Relaxed surfaces of CdCuAlS3 (C2221)

Miller indices refer to the conventional cell with roughly a = 16.3 Å, b = 5.5 Å, c = 5.5 Å. A slab's termination, or an adsorbate's site, needn't be the most stable one. Unless it was free, the lattice is the bulk crystal's, which may come from another functional.

A (110) slab (4 Al, 4 Cd, 4 Cu and 12 S atoms), relaxed in r2SCAN:
24
Lattice="5.4417 0 0 0 8.7089 0 0 0 23.9723" pbc="T T F"
S 3.591 4.948 7.054
S 1.258 7.355 8.101
Cd 5.267 3.764 8.228
Cu 2.828 0.087 8.256
S 4.472 1.289 8.872
Al 2.73 5.786 8.884
Al 0.07 8.192 9.827
S 1.47 4.201 9.979
Cd 2.769 2.115 10.603
S 4.088 6.582 10.601
S 1.358 0.241 11.529
Cu 0.024 4.986 11.61
S 4.079 3.323 12.443
Cu 2.744 7.287 12.363
Cd 0.049 1.449 13.37
S 1.367 5.691 13.371
S 4.19 8.072 13.993
Al 2.791 4.081 14.145
S 1.751 2.275 15.101
Al 0.009 6.488 15.088
Cu 0.107 3.477 15.716
Cd 2.546 8.51 15.744
S 3.979 4.918 15.871
S 0.87 7.325 16.918

A (310) slab (6 Al, 6 Cd, 6 Cu and 18 S atoms), relaxed in r2SCAN:
36
Lattice="5.4417 0 0 0 11.644 0 0 0 24.4302" pbc="T T F"
S 1.44 0.816 6.966
S 1.338 5.058 7.249
S 1.36 8.655 7.487
Cd 2.474 2.894 7.644
Cu 2.375 10.667 7.834
Al 2.319 6.771 8.147
Cd 0.18 1.031 9.094
S 4.182 10.571 9.173
Cu 0.232 4.963 9.265
S 4.196 6.796 9.344
Al 0.001 8.731 9.275
S 4.159 3.125 9.484
Cu 2.752 6.757 11.136
S 1.336 8.613 11.112
Cd 2.699 10.747 11.198
Al 2.823 3.025 11.317
S 1.44 4.855 11.257
S 1.415 1.25 11.371
Al 0.102 4.871 13.113
S 4.136 6.647 13.059
S 4.16 3.042 13.173
Cd 5.42 8.794 13.232
Cu 0.031 1.14 13.294
S 4.057 10.928 13.319
S 1.438 4.772 14.946
S 1.475 1.101 15.087
Cu 2.953 2.934 15.165
Al 2.722 10.81 15.155
Cd 2.901 6.866 15.336
S 1.462 8.969 15.257
Al 5.04 1.125 16.283
Cu 5.096 8.874 16.597
Cd 5.195 5.003 16.786
S 4.081 10.886 16.943
S 4.059 2.839 17.181
S 4.161 7.081 17.465

A (011) slab (12 Al, 12 Cd, 12 Cu and 36 S atoms), relaxed in r2SCAN:
72
Lattice="7.7124 0 0 0 16.5382 0 0 0 24.0987" pbc="T T F"
S 3.799 2.424 6.855
S 7.602 14.102 6.949
S 7.657 8.308 7.001
S 3.852 14.136 7.004
S 0.004 2.498 7.261
S 3.768 8.267 7.352
Cd 5.621 3.777 7.635
Cd 2.048 3.858 7.673
Cu 1.847 14.957 7.674
Al 5.747 15.03 7.664
Al 1.756 9.095 7.889
Cu 5.817 9.205 7.865
Cd 3.782 12.486 8.892
Cd 7.68 12.55 8.921
Cu 3.78 1.539 8.954
Cu 0.029 7.262 9.02
Al 7.695 1.318 9.149
S 5.801 5.781 9.104
S 1.895 0.089 9.218
S 5.73 0.133 9.164
S 1.934 5.802 9.217
Al 3.887 6.99 9.193
S 1.849 10.892 9.192
S 5.748 10.925 9.312
S 3.844 2.587 11.049
S 3.757 14.049 10.965
S 7.705 14.076 11.019
Cu 5.716 15.299 11.03
S 7.635 2.55 11.064
S 3.86 8.274 11.101
S 7.621 8.312 11.119
Cu 1.904 9.534 11.083
Al 1.885 15.322 11.072
Cd 1.864 4.157 11.198
Cd 5.761 4.249 11.158
Al 5.724 9.61 11.154
Al 3.825 1.341 12.945
Cd 7.685 12.426 12.9
Cd 3.788 12.519 12.94
S 1.928 0.043 12.98
S 5.689 0.005 12.997
Cu 7.645 1.265 13.016
Al 7.664 7.053 13.026
S 1.914 10.819 13.035
S 5.704 10.856 13.049
S 1.844 5.807 13.08
S 5.792 5.78 13.134
Cu 3.832 7.029 13.069
S 3.801 2.656 14.787
S 7.7 2.623 14.906
S 3.819 8.402 14.935
S 7.654 8.358 14.881
Al 1.854 9.587 14.95
S 7.614 14.071 14.882
Al 5.662 15.259 14.905
S 3.748 14.05 14.995
Cu 5.769 9.809 15.145
Cu 1.807 15.531 15.079
Cd 5.767 4.217 15.207
Cd 1.869 4.281 15.178
Al 0.081 0.826 16.21
Cu 3.732 0.936 16.234
Cu 7.702 6.688 16.425
Al 3.802 6.761 16.435
Cd 7.501 12.127 16.426
Cd 3.928 12.046 16.464
S 5.781 16.536 16.747
S 1.833 10.767 16.837
S 1.892 0.039 17.098
S 1.947 5.832 17.15
S 5.697 5.867 17.095
S 5.75 10.693 17.244
